Relaxed structures: Pm-3m Na3OCl(100) on P4mm BaTiO3(100)

4 cells of Na3OCl(100) on 5 of BaTiO3(100), with [001] along [02-1]; the film is strained by +1.8% and +0.3% in the plane and −0.2% along its normal. The learned potential PET-MAD placed the film on the substrate, for up to three pairs of terminations. DFT then relaxed up to 6 Å on each side of the interface, with the rest of the substrate held and the rest of the film rigid, and the same atoms of each slab alone.

The interface (25 Ba, 20 Cl, 60 Na, 95 O and 25 Ti atoms), relaxed in r2SCAN+rVV10:
225
Lattice="-7.9523 4.0379 0 -3.9762 -8.0758 0 0 0 53.76" pbc="T T F"
Ba -3.967 -8.055 7.126
O -5.971 -6.108 7.081
Ba -7.943 -4.018 7.126
Ba -3.967 -4.018 7.126
O -9.947 -2.07 7.081
O -5.971 -2.07 7.081
O -1.995 -2.07 7.081
Ba -7.943 0.02 7.126
Ba -3.966 0.02 7.126
O -5.971 1.968 7.081
O -3.985 -6.096 8.992
Ti -5.949 -6.001 8.974
O -9.943 -4.107 8.984
O -5.966 -4.107 8.984
O -7.961 -2.058 8.992
O -3.985 -2.058 8.992
Ti -9.925 -1.964 8.974
Ti -5.949 -1.964 8.974
Ti -1.972 -1.964 8.974
O -9.943 -0.069 8.984
O -5.966 -0.069 8.984
O -1.99 -0.069 8.984
O -7.961 1.98 8.992
O -3.985 1.98 8.992
Ti -5.949 2.074 8.974
Ba -3.973 -8.062 11.031
O -5.966 -6.103 11.021
Ba -7.949 -4.024 11.031
Ba -3.973 -4.024 11.031
O -9.943 -2.065 11.021
O -5.966 -2.065 11.021
O -1.99 -2.065 11.021
Ba -7.949 0.014 11.031
Ba -3.973 0.014 11.031
O -5.966 1.973 11.021
O -3.976 -6.101 12.992
Ti -5.964 -5.989 12.992
O -9.94 -4.123 12.992
O -5.964 -4.123 12.992
O -7.952 -2.064 12.992
O -3.976 -2.063 12.992
Ti -9.94 -1.951 12.992
Ti -5.964 -1.951 12.992
Ti -1.988 -1.951 12.992
O -9.94 -0.085 12.992
O -5.964 -0.085 12.992
O -1.988 -0.085 12.992
O -7.952 1.974 12.992
O -3.976 1.974 12.992
Ti -5.964 2.087 12.992
Ba -3.976 -8.063 14.98
O -5.964 -6.101 14.98
Ba -7.952 -4.025 14.98
Ba -3.976 -4.025 14.98
O -9.94 -2.064 14.98
O -5.964 -2.063 14.98
O -1.988 -2.063 14.98
Ba -7.952 0.013 14.98
Ba -3.976 0.013 14.98
O -5.964 1.974 14.98
O -3.976 -6.101 16.968
Ti -5.964 -5.989 16.968
O -9.94 -4.123 16.968
O -5.964 -4.123 16.968
O -7.952 -2.064 16.968
O -3.976 -2.063 16.968
Ti -9.94 -1.951 16.968
Ti -5.964 -1.951 16.968
Ti -1.988 -1.951 16.968
O -9.94 -0.085 16.968
O -5.964 -0.085 16.968
O -1.988 -0.085 16.968
O -7.952 1.974 16.968
O -3.976 1.974 16.968
Ti -5.964 2.087 16.968
Ba -3.976 -8.063 18.956
O -5.964 -6.101 18.956
Ba -7.952 -4.025 18.956
Ba -3.976 -4.025 18.956
O -9.94 -2.064 18.956
O -5.964 -2.063 18.956
O -1.988 -2.063 18.956
Ba -7.952 0.013 18.956
Ba -3.976 0.013 18.956
O -5.964 1.974 18.956
Ti -9.991 -1.947 20.849
O -3.928 -6.113 20.924
O -9.924 -4.118 20.934
O -7.924 -2.053 20.936
Ti -2.048 -1.962 20.946
O -9.937 -0.09 20.946
Ti -5.997 -5.993 20.991
O -5.949 -4.13 20.96
O -3.944 -2.071 20.963
Ti -6.023 -1.926 20.993
O -5.947 -0.077 20.96
O -1.984 -0.11 20.963
O -7.942 1.972 20.972
O -3.946 1.969 20.967
Ti -5.986 2.105 20.986
O -9.907 -2.109 22.827
O -5.88 -6.118 22.912
Ba -7.884 -4.08 22.934
Ba -4.057 -3.992 22.932
Ba -0.076 -0.065 22.924
Ba -7.933 0.074 22.92
O -5.954 2.017 22.932
O -2.034 -2.09 23.031
O -5.979 -2.021 22.96
Ba -3.977 0.024 22.975
Ti -9.934 -2.048 24.589
O -9.964 -0.173 24.825
O -7.786 -6.062 24.87
O -3.863 -6.148 24.894
O -9.886 -4.009 24.899
O -8.001 -2.044 24.933
O -5.933 0.043 25.002
Ti -5.93 -5.972 25.149
O -4.101 -2.05 25.139
Ti -2.147 -2.08 25.073
Ti -6.059 -1.815 25.145
O -1.989 -0.276 25.142
O -7.858 1.98 25.147
Ti -5.982 2.123 25.083
O -5.896 -4.123 25.178
Na -11.767 -3.954 26.131
Na -3.823 -4.319 26.199
Na -8.268 -0.056 26.22
Na -7.946 -4.036 26.257
Na -3.923 0.381 26.306
O -5.674 -6.44 26.931
O -5.553 2.279 26.867
O -2.233 -2.612 26.963
O -6.373 -1.638 26.994
Na -4.396 -2.258 27.572
Na -1.728 -0.614 27.649
Na -6.242 0.485 27.756
Na -4.849 -6.47 29.042
Na -8.962 -5.171 29.001
Na -2.285 -3.363 29.093
Cl -9.837 -2.124 29.066
Na -7.079 -1.752 29.105
Cl -3.915 -0.087 29.226
Cl -5.704 -4.011 29.415
Cl -7.814 1.965 29.41
O -4.812 -7.157 31.292
Na -6.8 -6.148 31.292
O -8.788 -5.138 31.292
Na -3.818 -5.138 31.292
Na -10.776 -4.129 31.292
Na -7.794 -3.119 31.292
O -2.824 -3.119 31.292
Na -4.812 -2.11 31.292
O -6.8 -1.1 31.292
Na -1.83 -1.1 31.292
Na -8.788 -0.091 31.292
Na -5.806 0.918 31.292
Na -4.812 -7.157 33.503
Na -8.788 -5.138 33.503
Cl -5.806 -4.129 33.503
Na -2.824 -3.119 33.503
Cl -9.782 -2.11 33.503
Na -6.8 -1.1 33.503
Cl -3.818 -0.091 33.503
Cl -7.794 1.928 33.503
O -4.812 -7.157 35.714
Na -6.8 -6.148 35.714
O -8.788 -5.138 35.714
Na -3.818 -5.138 35.714
Na -10.776 -4.129 35.714
Na -7.794 -3.119 35.714
O -2.824 -3.119 35.714
Na -4.812 -2.11 35.714
O -6.8 -1.1 35.714
Na -1.83 -1.1 35.714
Na -8.788 -0.091 35.714
Na -5.806 0.918 35.714
Na -4.812 -7.157 37.925
Na -8.788 -5.138 37.925
Cl -5.806 -4.129 37.925
Na -2.824 -3.119 37.925
Cl -9.782 -2.11 37.925
Na -6.8 -1.1 37.925
Cl -3.818 -0.091 37.925
Cl -7.794 1.928 37.925
O -4.812 -7.157 40.136
Na -6.8 -6.148 40.136
O -8.788 -5.138 40.136
Na -3.818 -5.138 40.136
Na -10.776 -4.129 40.136
Na -7.794 -3.119 40.136
O -2.824 -3.119 40.136
Na -4.812 -2.11 40.136
O -6.8 -1.1 40.136
Na -1.83 -1.1 40.136
Na -8.788 -0.091 40.136
Na -5.806 0.918 40.136
Na -4.817 -7.167 42.34
Na -8.793 -5.148 42.34
Cl -5.807 -4.118 42.331
Na -2.829 -3.129 42.34
Cl -9.784 -2.099 42.331
Na -6.805 -1.11 42.34
Cl -3.819 -0.08 42.331
Cl -7.796 1.939 42.331
Na -6.804 -6.16 44.527
Na -3.814 -5.142 44.533
Na -10.78 -4.141 44.527
Na -7.79 -3.124 44.533
Na -4.816 -2.122 44.527
Na -1.826 -1.105 44.533
Na -8.792 -0.103 44.527
Na -5.802 0.914 44.533
O -4.811 -7.16 44.551
O -8.787 -5.141 44.551
O -2.822 -3.122 44.551
O -6.799 -1.103 44.551
Cl -5.811 -4.128 46.601
Cl -9.787 -2.109 46.601
Cl -3.822 -0.09 46.601
Cl -7.799 1.929 46.601
Na -4.81 -7.161 46.719
Na -8.786 -5.142 46.719
Na -2.822 -3.123 46.719
Na -6.798 -1.104 46.719

The strained slab of Pm-3m Na3OCl(100) alone (20 Cl, 60 Na and 20 O atoms), relaxed in r2SCAN+rVV10:
100
Lattice="-7.9523 4.0379 0 -3.9762 -8.0758 0 0 0 33.6" pbc="T T F"
Na -10.725 -4.039 6.825
Na -8.823 -0.175 6.84
O -4.802 -7.162 6.93
Na -6.835 -6.23 6.922
O -8.788 -5.128 6.928
Na -3.897 -5.093 6.93
Na -7.689 -3.163 6.922
O -2.813 -3.116 6.934
Na -4.757 -2.022 6.904
O -6.796 -1.1 6.928
Na -1.747 -1.136 6.925
Na -5.866 0.958 6.918
Na -4.78 -7.155 9.138
Na -8.814 -5.152 9.136
Cl -5.788 -4.169 9.079
Na -2.794 -3.16 9.14
Cl -9.799 -2.063 9.107
Na -6.824 -1.068 9.135
Cl -3.846 -0.053 9.074
Cl -7.766 1.91 9.123
O -4.809 -7.155 11.347
Na -6.798 -6.146 11.347
O -8.786 -5.136 11.347
Na -3.815 -5.136 11.347
Na -10.774 -4.127 11.347
Na -7.792 -3.118 11.347
O -2.821 -3.118 11.347
Na -4.809 -2.108 11.347
O -6.798 -1.099 11.347
Na -1.827 -1.099 11.347
Na -8.786 -0.089 11.347
Na -5.804 0.92 11.347
Na -4.809 -7.155 13.558
Na -8.786 -5.136 13.558
Cl -5.803 -4.127 13.558
Na -2.821 -3.118 13.558
Cl -9.78 -2.108 13.558
Na -6.798 -1.099 13.558
Cl -3.815 -0.089 13.558
Cl -7.792 1.93 13.558
O -4.809 -7.155 15.769
Na -6.798 -6.146 15.769
O -8.786 -5.136 15.769
Na -3.815 -5.136 15.769
Na -10.774 -4.127 15.769
Na -7.792 -3.118 15.769
O -2.821 -3.118 15.769
Na -4.809 -2.108 15.769
O -6.798 -1.099 15.769
Na -1.827 -1.099 15.769
Na -8.786 -0.089 15.769
Na -5.804 0.92 15.769
Na -4.809 -7.155 17.98
Na -8.786 -5.136 17.98
Cl -5.803 -4.127 17.98
Na -2.821 -3.118 17.98
Cl -9.78 -2.108 17.98
Na -6.798 -1.099 17.98
Cl -3.815 -0.089 17.98
Cl -7.792 1.93 17.98
O -4.809 -7.155 20.191
Na -6.798 -6.146 20.191
O -8.786 -5.136 20.191
Na -3.815 -5.136 20.191
Na -10.774 -4.127 20.191
Na -7.792 -3.118 20.191
O -2.821 -3.118 20.191
Na -4.809 -2.108 20.191
O -6.798 -1.099 20.191
Na -1.827 -1.099 20.191
Na -8.786 -0.089 20.191
Na -5.804 0.92 20.191
Na -4.814 -7.165 22.396
Na -8.79 -5.146 22.396
Cl -5.805 -4.116 22.387
Na -2.826 -3.127 22.396
Cl -9.781 -2.097 22.387
Na -6.802 -1.108 22.396
Cl -3.817 -0.078 22.387
Cl -7.793 1.941 22.387
O -4.808 -7.158 24.607
Na -6.802 -6.158 24.583
O -8.784 -5.139 24.607
Na -3.811 -5.141 24.588
Na -10.778 -4.139 24.583
Na -7.787 -3.122 24.588
O -2.82 -3.12 24.607
Na -4.814 -2.12 24.583
O -6.796 -1.101 24.607
Na -1.823 -1.103 24.588
Na -8.79 -0.102 24.583
Na -5.799 0.916 24.588
Cl -5.808 -4.126 26.657
Cl -9.784 -2.107 26.657
Cl -3.82 -0.088 26.657
Cl -7.796 1.931 26.657
Na -4.808 -7.159 26.775
Na -8.784 -5.14 26.775
Na -2.82 -3.121 26.775
Na -6.796 -1.102 26.775

The interface (25 Ba, 20 Cl, 60 Na, 95 O and 25 Ti atoms), relaxed in r2SCAN+rVV10:
225
Lattice="-7.9523 4.0379 0 -3.9762 -8.0758 0 0 0 53.76" pbc="T T F"
Ba -3.967 -8.055 6.902
O -5.971 -6.108 6.857
Ba -7.943 -4.018 6.902
Ba -3.967 -4.018 6.902
O -9.947 -2.07 6.857
O -5.971 -2.07 6.857
O -1.995 -2.07 6.857
Ba -7.943 0.02 6.902
Ba -3.966 0.02 6.902
O -5.971 1.968 6.857
O -3.985 -6.096 8.768
Ti -5.949 -6.001 8.75
O -9.943 -4.107 8.76
O -5.966 -4.107 8.76
O -7.961 -2.058 8.768
O -3.985 -2.058 8.768
Ti -9.925 -1.964 8.75
Ti -5.949 -1.964 8.75
Ti -1.972 -1.964 8.75
O -9.943 -0.069 8.76
O -5.966 -0.069 8.76
O -1.99 -0.069 8.76
O -7.961 1.98 8.768
O -3.985 1.98 8.768
Ti -5.949 2.074 8.75
Ba -3.973 -8.062 10.808
O -5.966 -6.103 10.797
Ba -7.949 -4.024 10.808
Ba -3.973 -4.024 10.808
O -9.943 -2.065 10.797
O -5.966 -2.065 10.797
O -1.99 -2.065 10.797
Ba -7.949 0.014 10.808
Ba -3.973 0.014 10.808
O -5.966 1.973 10.797
O -3.976 -6.101 12.768
Ti -5.964 -5.989 12.768
O -9.94 -4.123 12.768
O -5.964 -4.123 12.768
O -7.952 -2.064 12.768
O -3.976 -2.063 12.768
Ti -9.94 -1.951 12.768
Ti -5.964 -1.951 12.768
Ti -1.988 -1.951 12.768
O -9.94 -0.085 12.768
O -5.964 -0.085 12.768
O -1.988 -0.085 12.768
O -7.952 1.974 12.768
O -3.976 1.974 12.768
Ti -5.964 2.087 12.768
Ba -3.976 -8.063 14.756
O -5.964 -6.101 14.756
Ba -7.952 -4.025 14.756
Ba -3.976 -4.025 14.756
O -9.94 -2.064 14.756
O -5.964 -2.063 14.756
O -1.988 -2.063 14.756
Ba -7.952 0.013 14.756
Ba -3.976 0.013 14.756
O -5.964 1.974 14.756
O -3.976 -6.101 16.744
Ti -5.964 -5.989 16.744
O -9.94 -4.123 16.744
O -5.964 -4.123 16.744
O -7.952 -2.064 16.744
O -3.976 -2.063 16.744
Ti -9.94 -1.951 16.744
Ti -5.964 -1.951 16.744
Ti -1.988 -1.951 16.744
O -9.94 -0.085 16.744
O -5.964 -0.085 16.744
O -1.988 -0.085 16.744
O -7.952 1.974 16.744
O -3.976 1.974 16.744
Ti -5.964 2.087 16.744
Ba -3.976 -8.063 18.732
O -5.964 -6.101 18.732
Ba -7.952 -4.025 18.732
Ba -3.976 -4.025 18.732
O -9.94 -2.064 18.732
O -5.964 -2.063 18.732
O -1.988 -2.063 18.732
Ba -7.952 0.013 18.732
Ba -3.976 0.013 18.732
O -5.964 1.974 18.732
O -3.93 -6.105 20.713
Ti -6.015 -5.96 20.694
O -9.918 -4.15 20.726
O -5.943 -4.123 20.704
O -7.913 -2.076 20.724
O -3.933 -2.061 20.705
Ti -9.99 -1.942 20.713
Ti -6.027 -1.935 20.677
Ti -2.056 -1.919 20.722
O -9.916 -0.107 20.721
O -5.955 -0.088 20.697
O -1.967 -0.085 20.727
O -7.907 1.968 20.726
O -3.925 1.967 20.728
Ti -6.034 2.077 20.719
O -5.902 -2.038 22.648
O -5.915 -6.049 22.702
Ba -11.898 -4.02 22.735
O -9.931 -2.076 22.737
O -1.982 -2.078 22.699
Ba -8.016 -4.093 22.778
Ba -3.925 -4.009 22.763
Ba -7.999 0.007 22.778
Ba -4.014 0.067 22.786
O -5.951 1.921 22.759
Ti -6.045 -2.025 24.478
O -1.923 -0.024 24.493
Ti -5.921 -5.918 24.569
O -5.88 -4.062 24.579
O -7.861 -2.133 24.55
Ti -2.081 -1.78 24.614
Ti -9.958 -1.954 24.674
O -3.901 -2.029 24.699
O -7.987 1.96 24.674
Ti -6.183 2.019 24.72
O -3.861 -6.222 24.79
O -9.918 -4.287 24.762
O -9.908 -0.179 24.792
O -5.924 -0.182 24.759
O -7.683 -6.099 24.908
Na -11.693 -3.644 26.933
Na -7.83 -4.907 26.961
Na -4.885 -0.641 26.961
Na -2.161 -3.825 27.106
Cl -9.223 -2.381 27.166
Cl -2.203 -1.107 27.17
Cl -6.305 1.768 27.253
Cl -4.793 -4.678 27.419
Na -7.685 -0.616 28.935
Na -5.774 -6.604 29.1
O -5.55 -1.302 29.11
O -7.655 -5.353 29.215
Na -6.393 -3.448 29.21
O -3.764 -7.596 29.26
O -9.626 0.437 29.28
Na -8.486 2.399 29.258
Na -2.903 -5.508 29.371
Na -9.617 -4.287 29.363
Na -3.572 -2.372 29.353
Na -4.811 0.805 29.535
Na -5.71 -1.383 31.42
Na -3.851 -7.565 31.461
Na -7.515 -5.315 31.452
Cl -4.687 -4.381 31.5
Cl -8.564 -2.434 31.469
Cl -2.738 -0.349 31.468
Na -9.512 0.458 31.464
Cl -6.666 1.619 31.522
O -3.675 -7.463 33.67
Na -5.663 -6.453 33.67
O -7.651 -5.444 33.67
Na -2.681 -5.444 33.67
Na -9.639 -4.434 33.67
Na -6.657 -3.425 33.67
O -1.687 -3.425 33.67
Na -3.675 -2.415 33.67
O -5.663 -1.406 33.67
Na -0.693 -1.406 33.67
Na -7.651 -0.396 33.67
Na -4.669 0.613 33.67
Na -3.675 -7.463 35.881
Na -7.651 -5.444 35.881
Cl -4.669 -4.434 35.881
Na -1.687 -3.425 35.881
Cl -8.646 -2.415 35.881
Na -5.663 -1.406 35.881
Cl -2.681 -0.396 35.881
Cl -6.657 1.623 35.881
O -3.675 -7.463 38.092
Na -5.663 -6.453 38.092
O -7.651 -5.444 38.092
Na -2.681 -5.444 38.092
Na -9.639 -4.434 38.092
Na -6.657 -3.425 38.092
O -1.687 -3.425 38.092
Na -3.675 -2.415 38.092
O -5.663 -1.406 38.092
Na -0.693 -1.406 38.092
Na -7.651 -0.396 38.092
Na -4.669 0.613 38.092
Na -3.675 -7.463 40.303
Na -7.651 -5.444 40.303
Cl -4.669 -4.434 40.303
Na -1.687 -3.425 40.303
Cl -8.646 -2.415 40.303
Na -5.663 -1.406 40.303
Cl -2.681 -0.396 40.303
Cl -6.657 1.623 40.303
O -3.675 -7.463 42.514
Na -5.663 -6.453 42.514
O -7.651 -5.444 42.514
Na -2.681 -5.444 42.514
Na -9.639 -4.434 42.514
Na -6.657 -3.425 42.514
O -1.687 -3.425 42.514
Na -3.675 -2.415 42.514
O -5.663 -1.406 42.514
Na -0.693 -1.406 42.514
Na -7.651 -0.396 42.514
Na -4.669 0.613 42.514
Na -3.683 -7.469 44.722
Na -7.659 -5.45 44.722
Na -1.695 -3.431 44.722
Na -5.671 -1.413 44.722
Cl -4.675 -4.429 44.766
Cl -8.651 -2.41 44.766
Cl -2.687 -0.391 44.766
Cl -6.663 1.628 44.766
O -3.678 -7.465 46.923
O -7.654 -5.446 46.923
Na -6.657 -3.429 46.948
O -1.69 -3.427 46.923
Na -10.633 -1.41 46.948
O -5.666 -1.408 46.923
Na -4.669 0.609 46.948
Na -8.645 2.628 46.948
Na -5.665 -6.457 46.955
Na -9.641 -4.438 46.955
Na -3.676 -2.419 46.955
Na -7.652 -0.401 46.955

The strained slab of Pm-3m Na3OCl(100) alone (20 Cl, 60 Na and 20 O atoms), relaxed in r2SCAN+rVV10:
100
Lattice="-7.9523 4.0379 0 -3.9762 -8.0758 0 0 0 33.6" pbc="T T F"
Na -7.879 -5.211 6.881
Na -11.347 -3.563 6.877
Na -1.93 -3.276 6.877
Na -5.393 -1.575 6.876
Cl -4.623 -4.306 6.98
Cl -8.659 -2.48 6.971
Cl -2.695 -0.513 6.984
Cl -6.583 1.773 6.995
Na -5.613 -6.372 8.851
Na -7.601 -0.312 8.871
O -7.625 -5.417 9.029
O -11.608 -3.404 9.029
Na -10.549 -1.417 9.047
O -5.643 -1.386 9.027
Na -0.747 -1.352 9.048
O -9.619 0.629 9.032
Na -4.591 0.608 9
Na -6.702 -3.367 9.084
Na -3.688 -2.459 9.243
Na -9.654 -4.488 9.262
Na -3.75 -7.392 11.238
Na -7.521 -5.497 11.238
Cl -8.638 -2.381 11.248
Na -5.713 -1.318 11.238
Na -9.511 0.573 11.238
Cl -4.637 -4.432 11.261
Cl -2.675 -0.364 11.251
Cl -6.625 1.622 11.266
Na -5.637 -6.435 13.44
O -7.625 -5.426 13.44
Na -9.614 -4.416 13.44
O -11.602 -3.407 13.44
Na -6.631 -3.407 13.44
Na -3.649 -2.397 13.44
Na -10.608 -1.388 13.44
O -5.637 -1.388 13.44
Na -7.625 -0.378 13.44
O -9.614 0.631 13.44
Na -4.643 0.631 13.44
Na -8.62 2.65 13.44
Na -7.625 -5.426 15.651
Cl -4.643 -4.416 15.651
Na -11.602 -3.407 15.651
Cl -8.62 -2.397 15.651
Na -5.637 -1.388 15.651
Cl -2.655 -0.378 15.651
Na -9.614 0.631 15.651
Cl -6.631 1.641 15.651
Na -5.637 -6.435 17.862
O -7.625 -5.426 17.862
Na -9.614 -4.416 17.862
O -11.602 -3.407 17.862
Na -6.631 -3.407 17.862
Na -3.649 -2.397 17.862
Na -10.608 -1.388 17.862
O -5.637 -1.388 17.862
Na -7.625 -0.378 17.862
O -9.614 0.631 17.862
Na -4.643 0.631 17.862
Na -8.62 2.65 17.862
Na -7.625 -5.426 20.073
Cl -4.643 -4.416 20.073
Na -11.602 -3.407 20.073
Cl -8.62 -2.397 20.073
Na -5.637 -1.388 20.073
Cl -2.655 -0.378 20.073
Na -9.614 0.631 20.073
Cl -6.631 1.641 20.073
Na -5.637 -6.435 22.284
O -7.625 -5.426 22.284
Na -9.614 -4.416 22.284
O -11.602 -3.407 22.284
Na -6.631 -3.407 22.284
Na -3.649 -2.397 22.284
Na -10.608 -1.388 22.284
O -5.637 -1.388 22.284
Na -7.625 -0.378 22.284
O -9.614 0.631 22.284
Na -4.643 0.631 22.284
Na -8.62 2.65 22.284
Na -7.633 -5.433 24.492
Cl -4.649 -4.411 24.535
Na -11.609 -3.414 24.492
Cl -8.625 -2.392 24.535
Na -5.645 -1.395 24.492
Cl -2.661 -0.374 24.535
Na -9.621 0.624 24.492
Cl -6.637 1.645 24.535
Na -5.638 -6.439 26.724
O -7.628 -5.428 26.692
Na -9.615 -4.42 26.724
O -11.604 -3.409 26.692
Na -6.631 -3.411 26.717
Na -3.65 -2.401 26.724
Na -10.607 -1.392 26.717
O -5.64 -1.39 26.692
Na -7.627 -0.383 26.724
O -9.616 0.629 26.692
Na -4.643 0.627 26.717
Na -8.619 2.646 26.717

The interface (25 Ba, 20 Cl, 60 Na, 95 O and 25 Ti atoms), relaxed in r2SCAN+rVV10:
225
Lattice="-7.9523 4.0379 0 -3.9762 -8.0758 0 0 0 53.76" pbc="T T F"
O -3.88 -6.147 6.726
O -9.894 -4.188 6.748
O -5.917 -4.189 6.748
O -7.856 -2.109 6.726
O -3.88 -2.109 6.726
O -9.893 -0.151 6.748
O -5.917 -0.151 6.748
O -1.941 -0.151 6.748
O -7.856 1.929 6.726
O -3.88 1.929 6.726
Ti -6.04 -5.98 6.859
Ti -10.016 -1.942 6.859
Ti -6.04 -1.942 6.859
Ti -2.064 -1.942 6.859
Ti -6.04 2.096 6.859
O -5.942 -6.109 8.739
Ba -7.971 -4.029 8.659
Ba -3.995 -4.029 8.659
O -9.918 -2.072 8.739
O -5.942 -2.072 8.739
O -1.966 -2.072 8.739
Ba -7.971 0.009 8.659
Ba -3.995 0.009 8.659
Ba -0.019 0.009 8.659
O -5.942 1.966 8.739
O -3.928 -6.114 10.726
Ti -6.033 -5.975 10.744
O -9.921 -4.141 10.729
O -5.945 -4.141 10.729
O -7.904 -2.076 10.726
O -3.928 -2.076 10.726
Ti -10.009 -1.937 10.744
Ti -6.033 -1.937 10.744
Ti -2.057 -1.937 10.744
O -9.921 -0.103 10.729
O -5.945 -0.103 10.729
O -1.969 -0.103 10.729
O -7.904 1.962 10.726
O -3.928 1.962 10.726
Ti -6.033 2.101 10.744
Ba -3.976 -8.063 12.712
O -5.964 -6.101 12.712
Ba -7.952 -4.025 12.712
Ba -3.976 -4.025 12.712
O -9.94 -2.064 12.712
O -5.964 -2.063 12.712
O -1.988 -2.063 12.712
Ba -7.952 0.013 12.712
Ba -3.976 0.013 12.712
O -5.964 1.974 12.712
O -3.976 -6.101 14.7
Ti -5.964 -5.989 14.7
O -9.94 -4.123 14.7
O -5.964 -4.123 14.7
O -7.952 -2.064 14.7
O -3.976 -2.063 14.7
Ti -9.94 -1.951 14.7
Ti -5.964 -1.951 14.7
Ti -1.988 -1.951 14.7
O -9.94 -0.085 14.7
O -5.964 -0.085 14.7
O -1.988 -0.085 14.7
O -7.952 1.974 14.7
O -3.976 1.974 14.7
Ti -5.964 2.087 14.7
Ba -3.976 -8.063 16.688
O -5.964 -6.101 16.688
Ba -7.952 -4.025 16.688
Ba -3.976 -4.025 16.688
O -9.94 -2.064 16.688
O -5.964 -2.063 16.688
O -1.988 -2.063 16.688
Ba -7.952 0.013 16.688
Ba -3.976 0.013 16.688
O -5.964 1.974 16.688
O -3.976 -6.101 18.676
Ti -5.964 -5.989 18.676
O -9.94 -4.123 18.676
O -5.964 -4.123 18.676
O -7.952 -2.064 18.676
O -3.976 -2.063 18.676
Ti -9.94 -1.951 18.676
Ti -5.964 -1.951 18.676
Ti -1.988 -1.951 18.676
O -9.94 -0.085 18.676
O -5.964 -0.085 18.676
O -1.988 -0.085 18.676
O -7.952 1.974 18.676
O -3.976 1.974 18.676
Ti -5.964 2.087 18.676
Ba -3.981 -8.066 20.629
Ba -7.959 -4.015 20.64
Ba -3.993 -4.031 20.639
Ba -7.944 0.018 20.641
Ba -3.976 0.001 20.642
O -5.969 -6.106 20.652
O -9.94 -2.054 20.652
O -5.963 -2.063 20.665
O -1.98 -2.075 20.652
O -5.952 1.978 20.651
O -3.982 -6.092 22.645
O -9.937 -0.052 22.636
O -3.967 1.972 22.633
Ti -6.03 -5.999 22.678
O -9.931 -4.089 22.657
O -5.982 -4.118 22.687
O -3.959 -2.071 22.681
O -7.951 -2.038 22.683
Ti -5.99 -1.954 22.7
Ti -2.017 -2.017 22.679
Ti -9.965 -1.916 22.674
O -5.948 -0.068 22.686
O -1.983 -0.107 22.659
O -7.907 1.982 22.668
Ti -5.942 2.086 22.682
Ba -0.015 0.008 24.378
O -5.996 -6.186 24.592
Ba -4.087 -4.087 24.584
Ba -8.019 -3.908 24.596
O -5.961 -2.059 24.61
O -1.911 -2.119 24.599
O -10.024 -2.001 24.593
Ba -3.933 -0.096 24.586
Ba -7.852 0.067 24.594
O -5.889 2.063 24.605
Na -5.967 -6.698 26.844
Na -10.612 -2.025 26.82
Na -1.334 -2 26.826
Na -5.965 2.677 26.832
O -4.646 -4.857 27.26
O -8.799 -3.347 27.265
O -3.139 -0.659 27.26
O -7.295 0.85 27.268
Na -6.725 -4.023 27.681
Na -3.967 -2.764 27.658
Na -7.995 -1.228 27.703
Na -5.207 0.032 27.7
Cl -7.958 -6.044 29.543
Na -4.62 -5.234 29.453
Na -9.165 -3.378 29.456
Cl -5.97 -1.999 29.522
Na -2.77 -0.644 29.454
Na -7.317 1.244 29.457
Cl -3.98 -8.052 29.592
Cl -1.989 -4.02 29.576
Na -5.965 -7.05 31.669
Na -2.983 -6.041 31.669
Na -9.941 -5.031 31.669
O -4.971 -5.031 31.669
Na -6.959 -4.022 31.669
O -8.947 -3.012 31.669
Na -3.977 -3.012 31.669
Na -0.995 -2.003 31.669
Na -7.953 -0.993 31.669
O -2.983 -0.993 31.669
Na -4.971 0.016 31.669
O -6.959 1.026 31.669
Cl -3.977 -8.059 33.88
Cl -7.953 -6.041 33.88
Na -4.971 -5.031 33.88
Cl -1.989 -4.022 33.88
Na -8.947 -3.012 33.88
Cl -5.965 -2.003 33.88
Na -2.983 -0.993 33.88
Na -6.959 1.026 33.88
Na -5.965 -7.05 36.091
Na -2.983 -6.041 36.091
Na -9.941 -5.031 36.091
O -4.971 -5.031 36.091
Na -6.959 -4.022 36.091
O -8.947 -3.012 36.091
Na -3.977 -3.012 36.091
Na -0.995 -2.003 36.091
Na -7.953 -0.993 36.091
O -2.983 -0.993 36.091
Na -4.971 0.016 36.091
O -6.959 1.026 36.091
Cl -3.977 -8.059 38.302
Cl -7.953 -6.041 38.302
Na -4.971 -5.031 38.302
Cl -1.989 -4.022 38.302
Na -8.947 -3.012 38.302
Cl -5.965 -2.003 38.302
Na -2.983 -0.993 38.302
Na -6.959 1.026 38.302
Na -5.965 -7.05 40.513
Na -2.983 -6.041 40.513
Na -9.941 -5.031 40.513
O -4.971 -5.031 40.513
Na -6.959 -4.022 40.513
O -8.947 -3.012 40.513
Na -3.977 -3.012 40.513
Na -0.995 -2.003 40.513
Na -7.953 -0.993 40.513
O -2.983 -0.993 40.513
Na -4.971 0.016 40.513
O -6.959 1.026 40.513
Cl -3.979 -8.049 42.709
Cl -7.955 -6.03 42.709
Na -4.976 -5.041 42.717
Cl -1.991 -4.011 42.709
Na -8.952 -3.022 42.717
Cl -5.967 -1.992 42.709
Na -2.988 -1.003 42.717
Na -6.964 1.016 42.717
Na -5.961 -7.054 44.91
Na -2.987 -6.053 44.905
Na -9.937 -5.035 44.91
O -4.97 -5.034 44.929
Na -6.964 -4.034 44.905
O -8.946 -3.015 44.929
Na -3.973 -3.016 44.91
Na -0.999 -2.015 44.905
Na -7.949 -0.997 44.91
O -2.982 -0.996 44.929
Na -4.976 0.004 44.905
O -6.958 1.023 44.929
Cl -3.982 -8.059 46.979
Cl -7.958 -6.04 46.979
Cl -1.994 -4.021 46.979
Cl -5.97 -2.002 46.979
Na -4.97 -5.035 47.097
Na -8.946 -3.016 47.097
Na -2.982 -0.997 47.097
Na -6.958 1.022 47.097
